Relaxed structures: AgNbO3/NaSbO3 on LSAT(001)

Each layer is strained to the substrate's lattice, and an alloy is one ordered cell. In a superlattice, the layers' middles were held while the interfaces relaxed.

Bulk AgNbO3, strained in its (001) plane, started from a⁻a⁻c⁻ tilts (AgNbO3), relaxed in r2SCAN:
{"group": "C2/c", "cell": {"a": 9.563, "b": 5.463, "c": 5.463, "beta": 123.7}, "sites": [["Ag", "4e", 0, 0.2457, 0.25], ["Nb", "4c", 0.25, 0.25, 0], ["O", "4e", 0, 0.2051, 0.75], ["O", "8f", 0.2275, 0.452, 0.2759]]}

A superlattice of the two layers (11 Ag, 13 Na, 11 Nb, 72 O and 13 Sb atoms), relaxed in r2SCAN:
120
Lattice="5.463 0 0 0 5.463 0 0 0 46.7719" pbc="T T T"
Nb 0.003 0.01 0.026
Sb 2.729 2.737 0.024
O 3.843 1.121 0.258
O 4.338 3.847 0.256
O 0.293 0.065 2.003
Ag 5.427 2.628 1.995
O 2.409 2.811 1.986
Ag 2.749 5.377 2.002
O 3.857 1.133 3.788
O 4.349 3.86 3.79
Nb 2.703 2.623 3.978
Nb 0.037 5.354 3.98
O 1.086 1.646 4.188
O 1.657 4.379 4.186
Ag 2.769 0.025 5.976
O 2.972 2.672 5.958
Ag 5.428 2.757 5.975
O 5.222 5.406 5.971
O 1.093 1.636 7.781
O 1.638 4.367 7.781
Nb 0 0 7.954
Nb 2.732 2.732 7.954
O 3.825 1.096 8.126
O 4.37 3.827 8.126
O 0.233 0.058 9.942
Ag 0.003 2.679 9.942
O 2.498 2.789 9.942
Ag 2.728 5.41 9.942
O 3.825 1.096 11.758
O 4.37 3.827 11.758
Nb 0 0 11.93
Nb 2.732 2.732 11.93
O 1.093 1.636 12.103
O 1.638 4.367 12.103
Ag 2.735 0.053 13.919
O 2.965 2.674 13.919
Ag 5.46 2.784 13.919
O 5.23 5.405 13.919
O 1.075 1.651 15.713
O 1.654 4.383 15.727
Nb 2.7 2.633 15.902
Nb 0.02 5.364 15.912
O 3.84 1.119 16.089
O 4.349 3.849 16.097
O 0.258 0.083 17.893
Ag 0.003 2.655 17.889
O 2.458 2.783 17.896
Ag 2.72 5.408 17.892
O 4.376 3.819 19.626
O 3.809 1.074 19.694
Nb 5.421 0.1 19.881
Nb 2.747 2.846 19.869
O 1.163 1.552 20.112
O 1.615 4.328 20.102
Na 2.697 0.204 21.816
O 3.091 2.676 21.84
Ag 0.027 2.845 21.821
O 5.092 5.362 21.845
O 1.137 1.602 23.456
O 1.658 4.377 23.487
Sb 2.745 2.742 23.785
Sb 0.007 5.452 23.784
O 3.862 1.133 24.088
O 4.341 3.874 24.159
O 0.473 0.134 25.703
Na 5.432 2.528 25.711
O 2.261 2.84 25.701
Na 2.77 5.276 25.69
O 3.858 1.133 27.274
O 4.342 3.864 27.278
Sb 0.001 0 27.618
Sb 2.734 2.732 27.618
O 1.127 1.598 27.963
O 1.609 4.329 27.957
Na 2.692 0.198 29.532
O 3.212 2.609 29.534
Na 0.04 2.93 29.533
O 4.985 5.34 29.534
O 1.126 1.596 31.105
O 1.606 4.328 31.105
Sb 0 0 31.449
Sb 2.732 2.732 31.449
O 3.857 1.135 31.794
O 4.337 3.867 31.794
O 0.48 0.123 33.365
Na 5.423 2.534 33.365
O 2.251 2.854 33.365
Na 2.771 5.265 33.365
O 3.857 1.135 34.936
O 4.337 3.867 34.936
Sb 0 0 35.28
Sb 2.732 2.732 35.28
O 1.126 1.596 35.624
O 1.606 4.328 35.624
Na 2.692 0.198 37.195
O 3.212 2.609 37.195
Na 0.04 2.929 37.195
O 4.983 5.34 37.195
O 1.126 1.597 38.767
O 1.606 4.328 38.766
Sb 0 0 39.109
Sb 2.732 2.732 39.111
O 3.858 1.135 39.456
O 4.338 3.867 39.456
O 0.479 0.121 41.025
Na 5.423 2.535 41.031
O 2.254 2.857 41.027
Na 2.771 5.264 41.028
O 3.85 1.128 42.607
O 4.34 3.859 42.615
Sb 2.728 2.728 42.945
Sb 0.001 5.461 42.936
O 1.119 1.604 43.279
O 1.61 4.332 43.289
Na 2.717 0.169 44.878
O 3.182 2.618 44.864
Na 0.029 2.908 44.877
O 5.071 5.386 44.861
O 1.158 1.569 46.509
O 1.575 4.296 46.504
